Relaxed surfaces of MnAlSiO5 (Pnnm)

Miller indices refer to the conventional cell with roughly a = 8.0 Å, b = 8.1 Å, c = 5.6 Å. A slab's termination, or an adsorbate's site, needn't be the most stable one. Unless it was free, the lattice is the bulk crystal's, which may come from another functional.

A (110) slab (8 Al, 8 Mn, 40 O and 8 Si atoms), relaxed in r2SCAN:
64
Lattice="5.633 0 0 0 11.4171 0 0 0 26.9147" pbc="T T F"
O 1.477 0.388 7.301
O 4.158 0.388 7.301
O 2.818 9.495 7.874
Si 2.818 11.129 7.855
Al 0.001 0.919 8.015
O 0.001 2.501 8.825
Al 2.818 8.567 9.328
O 2.817 0.088 9.544
O 0.001 0.034 9.593
O 2.818 6.766 9.737
O 0.001 6.844 10.153
O 1.369 9.069 10.195
O 4.266 9.069 10.195
Si 0.001 2.735 10.406
Mn 1.458 5.639 10.469
Mn 4.178 5.639 10.469
O 0.001 4.4 10.648
Si 0.001 8.412 10.69
O 2.818 4.423 10.8
Mn 1.39 11.271 10.777
Mn 4.245 11.27 10.777
O 1.33 2.171 11.19
O 4.305 2.172 11.19
Al 2.818 2.802 11.922
O 2.818 10.881 12.015
O 0.001 10.983 12.026
O 0.001 8.41 12.319
O 1.479 6.167 12.632
O 4.156 6.167 12.632
Si 2.818 5.537 13.326
O 2.818 3.897 13.381
Al 0.001 6.922 13.425
O 2.818 1.528 13.534
Al 0.001 9.921 13.49
Si 2.818 11.306 13.589
O 1.479 10.676 14.283
O 4.156 10.676 14.283
O 0.001 8.432 14.596
O 0.001 5.859 14.889
O 2.818 5.962 14.9
Al 2.818 2.623 14.993
O 1.33 3.254 15.724
O 4.305 3.254 15.724
O 2.818 1.003 16.115
Mn 1.39 5.572 16.138
Mn 4.245 5.572 16.138
Si 0.001 8.431 16.224
O 0.001 1.025 16.266
Mn 1.458 11.204 16.445
Mn 4.178 11.204 16.445
Si 0.001 2.69 16.508
O 1.369 7.774 16.719
O 4.266 7.774 16.72
O 0.001 9.999 16.762
O 2.818 10.076 17.178
O 0.001 5.392 17.322
O 2.817 5.337 17.37
Al 2.818 8.276 17.587
O 0.001 2.924 18.089
Al 0.001 4.506 18.899
O 2.818 7.347 19.041
Si 2.818 5.714 19.06
O 1.477 5.038 19.614
O 4.158 5.038 19.614
